Relaxed structures from a DFT study of an O vacancy near the interface of amorphous Al2O3 on amorphous SiO2

They can include metastable forms and reference structures, such as a clean host or a free molecule. Learned potentials proposed many of the starting structures, and made any amorphous part.

A periodic cell (Al104O295Si70, charge -2), relaxed in HSE06:
469
Lattice="11 11 0 -11 11 0 0 0 24.3453" pbc="T T T"
Al 2.129 8.964 0.025
Al 2.457 2.824 0.074
Al -5.569 12.071 0.069
Al 5.374 12.083 0.087
Al 2.47 13.913 0.103
O -0.554 20.99 0.095
O -7.054 8.96 0.234
O 3.954 8.992 0.246
O 0.922 1.959 0.278
O 3.036 6.128 0.334
Si -3.925 7.493 0.293
Si 7.042 7.537 0.28
O 0.937 13.069 0.286
O 3.015 17.197 0.308
O -6.906 13.159 0.429
Si -2.109 16.383 0.422
Si -2.155 5.262 0.454
O 4.07 13.202 0.468
O -8.915 10.529 0.598
Al -4.998 15.919 0.572
Al 5.949 15.876 0.6
O 2.185 10.643 0.702
Al -0.499 2.881 0.842
Al -0.515 13.969 0.832
Al -10.601 11.313 0.887
Al 0.492 11.441 0.933
Al -1.108 19.082 1.049
O -3.395 4.434 1.159
O -4.976 6.599 1.207
O 5.995 6.636 1.196
Al -1.133 7.829 1.188
O -2.905 8.379 1.241
O 8.057 8.433 1.218
O -3.342 15.508 1.156
O -1.338 1.399 1.262
O -1.308 12.469 1.278
Al -7.354 10.284 1.496
O 1.833 8.162 1.594
Al 3.706 10.251 1.58
O 1.795 19.119 1.58
O 2.578 3.53 1.731
O -1.515 6.14 1.683
O -5.879 11.253 1.682
O 5.126 11.278 1.71
O -1.487 17.263 1.651
O 2.586 14.624 1.756
Al 2.378 6.479 1.881
Al 2.387 17.467 1.897
O -5.573 15.135 2.031
Al -6.827 13.955 2.1
O 5.397 15.133 2.077
Al 4.143 13.956 2.15
O -0.127 3.567 2.428
O -0.137 14.657 2.407
O -0.477 8.543 2.596
O -10.461 10.932 2.634
Al -2.452 12.292 2.584
Al 8.532 12.272 2.592
O -0.499 19.589 2.588
O -3.493 10.879 2.749
O 0.508 10.924 2.656
O 1.177 5.582 2.805
Al -3.561 9.131 2.838
Al 7.414 9.13 2.831
O 7.486 10.877 2.784
Al -5.588 6.83 2.946
Al 5.39 6.848 2.931
Al 1.222 9.275 2.886
Al -0.699 16.305 2.927
O 1.193 16.621 2.863
Al 1.215 20.267 2.86
Al -3.893 4.158 2.995
Al -0.685 5.206 2.964
O -5.142 8.483 3.011
O 5.816 8.511 2.995
O -3.886 13.319 3.013
Al -3.873 15.184 2.956
Al 1.521 3.735 3.133
O -7.965 9.972 3.107
O 7.107 13.31 3.051
O 3.632 6.572 3.212
O 3.036 9.966 3.17
Al -5.068 11.911 3.209
Al 5.925 11.913 3.245
Al 1.496 14.77 3.152
O 3.654 17.558 3.209
O -6.586 13.031 3.588
O 4.401 13.034 3.628
O -2.266 4.458 3.679
O -2.263 15.503 3.666
O 1.63 2.074 3.935
O -4.679 5.629 3.934
O 1.63 13.076 3.885
O -4.687 16.651 3.917
Al 0.293 0.968 4.021
Al 0.288 11.979 4.047
O -1.456 12.393 4.04
O 9.552 12.391 4.028
O -2.578 8.421 4.088
O 8.39 8.425 4.087
O -0.783 6.274 4.345
Al -0.792 8.007 4.332
O -0.789 17.31 4.349
Al -0.809 19.038 4.302
O 2.755 4.148 4.38
O 2.725 15.146 4.417
O 0.975 8.596 4.519
O 0.982 19.596 4.492
Al -7.144 10.344 4.62
O -5.451 10.885 4.64
Al 3.848 10.351 4.676
O 5.536 10.891 4.676
Al 3.039 5.815 4.774
Al 3.03 16.818 4.775
Al -7.858 13.4 4.952
Al 3.115 13.405 4.974
Al -1.87 5.201 5.337
Al -1.877 16.226 5.316
Al -1.643 2.367 5.489
O -0.166 3.274 5.471
O -10.765 10.938 5.508
O 0.222 10.94 5.531
Al -1.632 13.342 5.519
O -0.109 14.168 5.514
O -7.437 8.858 5.561
O 3.558 8.861 5.604
O -8.012 11.571 5.57
O 2.957 11.584 5.595
Al -4.79 16.973 5.745
O 4.395 5.757 5.836
Al -4.792 5.961 5.76
Al -3.108 8.226 5.785
Al 7.892 8.241 5.793
O 4.391 16.748 5.835
Al 1.879 19.375 5.943
O -3.006 6.403 5.986
Al 1.879 8.37 5.97
O -3.001 17.415 6
O -2.659 3.675 6.066
O 1.994 6.631 6.126
O -4.893 7.754 6.149
O -3.03 10.045 6.101
O 7.965 10.058 6.113
O -2.624 14.681 6.053
O 1.997 17.64 6.128
O 6.106 7.762 6.151
O -1.166 8.349 6.199
Al -4.492 11.058 6.193
Al 6.499 11.054 6.223
O -1.163 19.376 6.174
Al -1.317 10.415 6.492
Al 9.691 10.419 6.467
Al -9.386 11.181 6.593
Al 1.595 11.176 6.627
O -4.413 12.702 6.551
O 6.561 12.696 6.588
O -7.497 14.008 6.648
O -0.715 5.48 6.731
O 3.494 14.005 6.677
O -0.703 16.464 6.704
Al -6.271 8.574 6.839
O -1.574 12.206 6.838
O 9.451 12.222 6.799
Al 4.73 8.56 6.873
O -4.909 15.617 6.993
O 6.078 15.62 7.021
Al -0.041 3.927 7.056
Al -3.895 14.201 7.146
Al -0.035 14.913 7.059
O -5.396 10.031 7.24
Al 7.081 14.196 7.167
Al 4.334 4.566 7.26
O -9.288 9.535 7.336
O 5.594 10.028 7.268
Al 4.32 15.57 7.274
O 1.701 9.53 7.364
Al -1.186 6.91 7.625
Al -1.194 17.892 7.607
O 1.272 1.472 7.714
O 1.531 4.248 7.686
O 1.267 12.465 7.75
O 1.527 15.252 7.708
Al 1.832 5.957 7.832
Al 1.829 16.964 7.832
Al 2.519 2.831 8.243
O -0.856 10.454 8.223
O 10.13 10.465 8.2
O 3.524 5.855 8.345
Al 2.505 13.831 8.27
Al -0.492 1.306 8.351
O -0.89 3.108 8.398
Al -0.495 12.303 8.379
O -0.883 14.101 8.406
O 3.519 16.858 8.354
O 0.457 6.958 8.469
O -2.227 8.109 8.545
O -6.991 8.742 8.479
O 3.994 8.742 8.505
O 0.445 17.951 8.465
O -2.244 19.109 8.504
O -2.299 5.689 8.749
O -2.281 16.689 8.743
O -3.65 14.316 8.944
O -6.741 14.583 8.937
Al -8.554 9.379 8.997
Al 2.437 9.38 9.032
Al -5.276 9.586 8.98
Al 5.709 9.587 9.006
O 7.328 14.303 8.965
O 4.244 14.596 8.977
Al 8.937 9.694 9.232
Al -2.048 9.695 9.263
O -3.666 10.359 9.32
O 7.318 10.357 9.346
Al -2.05 4.042 9.354
Al -3.252 6.991 9.427
Al -2.026 15.048 9.366
Al -3.255 17.991 9.408
O -4.777 7.899 9.632
O 6.213 7.891 9.601
O -5.93 11.09 9.694
O 5.054 11.076 9.751
Al -5.184 14.63 9.833
O 1.931 2.733 9.933
O -8.565 10.853 9.943
Al 5.805 14.615 9.872
O 2.432 10.854 9.977
O 1.92 13.732 9.961
Al 3.698 5.332 10.141
Al 3.692 16.317 10.15
O -0.164 1.025 10.175
O 1.74 5.442 10.194
O -0.156 12.014 10.206
O 1.742 16.454 10.209
Al 0.674 6.866 10.253
O 1.884 8.202 10.314
Al 0.663 17.876 10.252
O 1.899 19.201 10.278
O -5.411 16.27 10.382
O 5.595 16.256 10.422
Al -4.322 11.618 10.505
Al 6.662 11.592 10.563
O 9.541 9.851 10.829
Al -9.405 12.236 10.797
Al 1.59 12.237 10.835
O -1.297 4.135 10.911
O -1.471 9.857 10.873
O -2.693 12.202 10.892
O 8.289 12.188 10.93
O -1.188 15.159 10.895
O 3.987 6.866 11.104
Al -6.961 10.816 11.082
Al 4.02 10.801 11.145
O -5.066 13.36 11.074
O 5.918 13.365 11.134
O -3.229 17.715 11.127
O 4.006 17.863 11.102
O -3.23 6.708 11.152
Al -5.146 6.937 11.235
Al 5.851 6.945 11.218
O -0.699 7.22 11.189
Si -1.341 11.406 11.23
Si 9.659 11.394 11.204
O -0.702 18.248 11.189
Al 1.537 3.943 11.299
Al 1.492 14.957 11.303
Si 2.914 7.957 11.638
Si 2.932 18.972 11.594
O 3.336 4.148 11.669
O 3.307 15.131 11.701
O -7.311 9.313 11.843
O 3.642 9.307 11.906
O -5.172 10.87 11.92
O 5.781 10.876 11.979
O -7.872 12.002 12.005
O 3.058 11.952 12.087
O 0.951 2.342 12.18
Si -1.954 7.031 12.164
O 0.93 13.359 12.208
O -3.385 14.927 12.164
Si -1.973 18.071 12.16
O -3.438 3.924 12.335
Si -1.858 4.244 12.422
Si -1.822 15.281 12.386
O 0.92 4.918 12.639
Si -4.533 13.914 12.574
O -0.827 11.626 12.744
O 10.199 11.597 12.705
Si 6.412 13.884 12.655
O 0.907 15.942 12.651
O 2.009 18.354 12.735
O 1.975 7.336 12.775
O -4.99 7.7 12.816
O 5.978 7.735 12.757
O -1.753 16.737 13.04
O -1.749 5.712 13.064
O -2.478 19.224 13.149
O -2.431 8.201 13.164
Si -0.196 1.974 13.313
Si 3.744 4.011 13.268
Si -0.217 13.011 13.341
O -5.667 14.805 13.272
Si 3.678 14.983 13.3
O -1.252 3.159 13.413
O -1.278 14.19 13.41
O 5.276 14.785 13.366
Si -4.899 11.203 13.483
O -4.11 12.633 13.47
Si 1.674 5.942 13.599
Si 6.05 11.149 13.559
Si -7.745 12.101 13.645
O 6.818 12.603 13.553
Si 1.663 16.988 13.583
Si 3.19 12.061 13.728
Si -3.926 8.356 13.827
Si 7.02 8.282 13.873
O 3.124 5.297 14.021
O -7.877 13.677 13.964
O 3.067 13.651 14.019
O -4.132 9.961 14.122
O -6.34 11.489 14.145
O 3.087 16.291 14.051
O 6.808 9.906 14.179
O 4.596 11.448 14.207
O -8.881 11.168 14.285
O 2.051 11.165 14.439
O 0.181 1.697 14.84
O 0.763 17.499 14.788
O 0.777 6.334 14.86
O 0.17 12.774 14.881
O 6.968 7.531 15.26
O -3.955 7.676 15.295
Si -9.857 11.591 15.517
Si 1.029 11.627 15.621
Si -4.516 17.081 16.084
O 0.363 21.326 16.09
O 0.094 10.483 16.233
Si 0.097 17.479 16.249
Si 0.109 6.503 16.305
O -1.011 16.321 16.379
O -0.458 8.006 16.479
O -1.118 5.483 16.574
O -8.937 12.329 16.591
O -0.517 18.938 16.586
O 1.934 12.228 16.793
Si -4.093 7.78 16.899
O 5.338 6.769 17.145
O -5.47 7.034 17.313
O -3.972 9.357 17.337
Si -0.268 9.353 17.343
O -3.333 17.099 17.341
O 1.292 17.111 17.263
Si -0.208 20.367 17.268
O 1.196 6.22 17.443
Si -2.06 16.239 17.63
O 1.566 3.642 17.686
O -2.992 6.901 17.672
O -2.734 11.953 17.665
O -7.761 7.984 17.825
O 1.722 14.556 17.84
O -2.936 4.199 17.915
Si -2.091 5.586 17.869
O 3.256 8.028 17.871
O -2.408 14.652 17.872
Si 1.841 2.089 18
O 9.55 10.064 18.015
O -1.586 9.729 18.2
Si -3.053 10.419 18.181
O 9.023 12.642 18.2
Si 1.992 13.018 18.181
Si 4.274 6.804 18.277
Si -6.704 6.863 18.312
Si 1.938 16.083 18.298
O 3.527 16.428 18.333
Si 1.859 5.074 18.359
O 3.42 5.415 18.438
O 0.894 9.148 18.425
O 0.907 20.125 18.413
Si -2.813 13.299 18.612
O 0.71 1.296 18.807
Si -8.577 8.924 18.845
Si 8.095 13.831 18.773
Si 2.392 8.869 18.919
O -7.776 10.307 18.858
O 3.446 12.849 18.87
O -7.795 12.956 18.863
O -1.239 16.9 18.899
O 3.081 10.297 19.139
Si 9.349 11.271 19.117
O 6.616 13.21 19.065
O -1.272 5.834 19.246
O 0.918 12.348 19.223
O -4.339 13.221 19.198
O -3.855 10.674 19.591
O 1.175 16.222 19.724
O 1.159 5.097 19.821
O 4.757 7.103 19.838
O 7.854 11.013 19.846
Si -7.74 11.629 19.791
O -6.249 7.125 19.863
Si 3.615 11.595 19.891
O -1.808 13.177 19.913
O -2.368 3.199 20.244
O 5.152 11.346 20.231
Si -4.701 11.964 20.173
Si 6.618 12.01 20.173
Si -0.324 16.644 20.197
O 2.404 8.053 20.318
O 2.437 19.166 20.288
O -6.252 11.65 20.411
Si 0.346 0.874 20.49
Si -0.216 5.636 20.464
O -9.001 11.539 20.803
Si 1.006 12.184 20.849
O 0.072 2.425 20.984
Si -7.29 7.523 21.047
Si 3.734 7.469 21.04
O -1.158 15.536 21.023
O 2.593 11.917 21.157
Si -1.189 13.96 21.196
O 0.103 6.937 21.32
O -0.108 17.817 21.265
Si -1.266 3.166 21.403
O 0.092 11.053 21.55
O 0.362 13.537 21.454
O -0.859 4.7 21.613
O -4.221 12.388 21.639
O 6.801 12.596 21.671
O 4.345 8.683 21.944
O 3.402 6.242 22.024
O -6.633 8.686 21.96
O 3.367 17.277 21.998
O -0.067 0.226 22.085
O -1.134 8.917 22.197
O -1.224 19.898 22.161
O -2.087 13.623 22.503
Si -0.095 18.785 22.531
Si 0.03 7.859 22.607
O -1.983 2.514 22.714
Si -0.89 10.418 22.68
O -2.336 11.09 22.846
Si -3.165 12.465 22.822
O 1.485 8.5 22.89
Si 9.894 10.333 22.87
Si 7.795 12.473 22.924
O 1.379 19.377 22.869
O 8.425 10.987 23.051
O 2.55 4.009 23.207
O 2.553 15.058 23.201
Si 3.491 5.31 23.342
Si -6.025 9.254 23.304
Si 4.948 9.281 23.279
O -5.863 10.819 23.299
O 5.102 10.855 23.278
Si 3.48 16.362 23.328
O -5.952 15.855 23.535
O 5.036 15.914 23.534
O -4.653 8.451 23.621
O 6.323 8.492 23.6
O -3.037 6.33 23.905
O -3.11 17.357 23.88
O -0.594 18.208 23.967
O -0.447 7.302 24.055
O -0.238 10.335 24.165
O -3.996 12.736 24.186
O 6.919 12.811 24.245
O -1.07 15.315 24.246
O -1.054 4.262 24.317
Al 2.129 19.818 24.318
